Relaxed structures: Cr(110) on Zr-ended Zr2SnC(0001) (211 MAX structure)

The metal film is strained to fit the substrate, and the learned potential PET-MAD placed it. DFT then relaxed the substrate's upper half and the film's two nearest planes, with the rest of the film rigid.

The substrate's slab alone (10 C, 10 Sn and 20 Zr atoms), relaxed in r2SCAN+rVV10:
40
Lattice="-5.0483 2.9146 0 -1.6828 -8.7439 0 0 0 31.8553" pbc="T T F"
Sn -5.049 -6.799 5.5
Sn -1.683 -6.799 5.5
Sn -3.366 -3.885 5.5
Sn -5.049 -0.97 5.5
Sn -1.683 -0.97 5.5
Zr -5.048 -4.858 8.073
Zr -1.683 -4.858 8.073
Zr -3.365 -1.943 8.073
Zr -5.048 0.971 8.073
Zr -1.683 0.971 8.073
C -3.366 -5.829 9.316
C -5.048 -2.914 9.316
C -1.683 -2.914 9.316
C -3.366 0 9.316
C 0 0 9.316
Zr -1.683 -6.801 10.563
Zr -3.366 -3.886 10.563
Zr -5.048 -0.971 10.563
Zr -1.683 -0.971 10.563
Zr -3.366 1.943 10.563
Sn -5.048 -4.858 12.969
Sn -1.683 -4.858 12.969
Sn -3.366 -1.943 12.969
Sn -5.048 0.972 12.969
Sn -1.683 0.972 12.969
Zr -1.684 -6.805 15.391
Zr -3.367 -3.89 15.391
Zr -5.05 -0.976 15.391
Zr -1.684 -0.976 15.391
Zr -3.367 1.939 15.391
C -3.367 -5.834 16.645
C -5.05 -2.919 16.645
C -1.684 -2.919 16.645
C -3.367 -0.004 16.645
C -0.002 -0.004 16.645
Zr -5.05 -4.862 17.868
Zr -1.684 -4.862 17.868
Zr -3.367 -1.947 17.868
Zr -5.05 0.967 17.868
Zr -1.684 0.967 17.868

The strained film alone (32 Cr atoms), relaxed in r2SCAN+rVV10:
32
Lattice="-5.0483 2.9146 0 -1.6828 -8.7439 0 0 0 31.8553" pbc="T T F"
Cr -3.348 -7.06 20.129
Cr -5.872 -5.603 20.129
Cr -3.558 -4.51 20.129
Cr -1.244 -3.417 20.129
Cr -6.082 -3.052 20.129
Cr -3.769 -1.959 20.129
Cr -1.455 -0.866 20.129
Cr -3.979 0.591 20.129
Cr -2.086 -7.789 22.212
Cr -4.61 -6.331 22.212
Cr -2.296 -5.238 22.212
Cr -4.82 -3.781 22.212
Cr -2.507 -2.688 22.212
Cr -5.031 -1.231 22.212
Cr -2.717 -0.138 22.212
Cr -5.241 1.32 22.212
Cr -3.348 -7.06 24.298
Cr -5.872 -5.603 24.298
Cr -3.558 -4.51 24.298
Cr -1.245 -3.417 24.298
Cr -6.083 -3.052 24.298
Cr -3.769 -1.96 24.298
Cr -1.455 -0.867 24.298
Cr -3.979 0.591 24.298
Cr -2.086 -7.789 26.38
Cr -4.61 -6.331 26.38
Cr -2.296 -5.238 26.38
Cr -4.821 -3.781 26.38
Cr -2.507 -2.688 26.38
Cr -5.031 -1.231 26.38
Cr -2.717 -0.138 26.38
Cr -5.241 1.319 26.38
